Relaxed crystal structures

PbO2 (Pnma), relaxed in HSE06:
{"group": "Pnma", "cell": {"a": 8.081, "b": 3.489, "c": 5.589}, "sites": [["Pb", "4c", 0.1637, 0.25, 0.1461], ["O", "4c", 0.3589, 0.25, 0.8766], ["O", "4c", 0.3913, 0.25, 0.3929]]}

RuIr2 (Pnma), relaxed in HSE06:
{"group": "Pnma", "cell": {"a": 4.689, "b": 4.319, "c": 8.13}, "sites": [["Ru", "4c", 0.3322, 0.25, 0.3324], ["Ir", "4c", 0.3322, 0.25, 0.0013], ["Ir", "4c", 0.3341, 0.25, 0.6663]]}

NiIr2 (Pnma), relaxed in HSE06:
{"group": "Pnma", "cell": {"a": 5.305, "b": 3.779, "c": 7.944}, "sites": [["Ni", "4c", 0.1152, 0.25, 0.5841], ["Ir", "4c", 0.1279, 0.25, 0.2471], ["Ir", "4c", 0.1237, 0.25, 0.9172]]}

RhIr2 (Pnma), relaxed in HSE06:
{"group": "Pnma", "cell": {"a": 5.387, "b": 3.807, "c": 8.077}, "sites": [["Rh", "4c", 0.1246, 0.25, 0.5861], ["Ir", "4c", 0.1259, 0.25, 0.2467], ["Ir", "4c", 0.1252, 0.25, 0.9171]]}

IrBeB (Pnma), relaxed in HSE06:
{"group": "Pnma", "cell": {"a": 8.156, "b": 3.313, "c": 4.381}, "sites": [["Ir", "4c", 0.0703, 0.25, 0.2618], ["B", "4c", 0.3273, 0.25, 0.0158], ["Be", "4c", 0.3148, 0.25, 0.4916]]}

IrB2 (Pmmn), relaxed in HSE06:
{"group": "Pmmn", "origin": 2, "cell": {"a": 3.137, "b": 4.487, "c": 4.003}, "sites": [["Ir", "2a", 0.25, 0.25, 0.1647], ["B", "4e", 0.25, 0.0495, 0.6499]]}

Rh2Ir (Pnma), relaxed in HSE06:
{"group": "Pnma", "cell": {"a": 5.366, "b": 3.79, "c": 8.045}, "sites": [["Ir", "4c", 0.1251, 0.25, 0.5803], ["Rh", "4c", 0.1259, 0.25, 0.2531], ["Rh", "4c", 0.1249, 0.25, 0.9165]]}

Ir2Pt (Pnma), relaxed in HSE06:
{"group": "Pnma", "cell": {"a": 5.46, "b": 3.858, "c": 8.18}, "sites": [["Pt", "4c", 0.1249, 0.25, 0.5858], ["Ir", "4c", 0.124, 0.25, 0.2428], ["Ir", "4c", 0.1228, 0.25, 0.9178]]}

RhIr2 (Pnma), relaxed in HSE06:
{"group": "Pnma", "cell": {"a": 4.699, "b": 4.355, "c": 8.111}, "sites": [["Rh", "4c", 0.3369, 0.25, 0.335], ["Ir", "4c", 0.3345, 0.25, -0.0032], ["Ir", "4c", 0.3288, 0.25, 0.667]]}

RuIrSi (Pnma), relaxed in HSE06:
{"group": "Pnma", "cell": {"a": 5.33, "b": 3.966, "c": 7.393}, "sites": [["Ru", "4c", 0.0198, 0.25, 0.7072], ["Ir", "4c", 0.1641, 0.25, 0.0677], ["Si", "4c", 0.7074, 0.25, 0.1013]]}

RhIr2 (Immm), relaxed in HSE06:
{"group": "Immm", "cell": {"a": 2.697, "b": 3.807, "c": 8.06}, "sites": [["Rh", "2a", 0, 0, 0], ["Ir", "4i", 0, 0, 0.3315]]}

RhIr2 (C2/m), relaxed in HSE06:
{"group": "C2/m", "cell": {"a": 4.666, "b": 8.075, "c": 4.663, "beta": 109.51}, "sites": [["Rh", "4g", 0, 0.1659, 0], ["Ir", "2b", 0, 0.5, 0], ["Ir", "2c", 0, 0, 0.5], ["Ir", "4h", 0, 0.3345, 0.5]]}
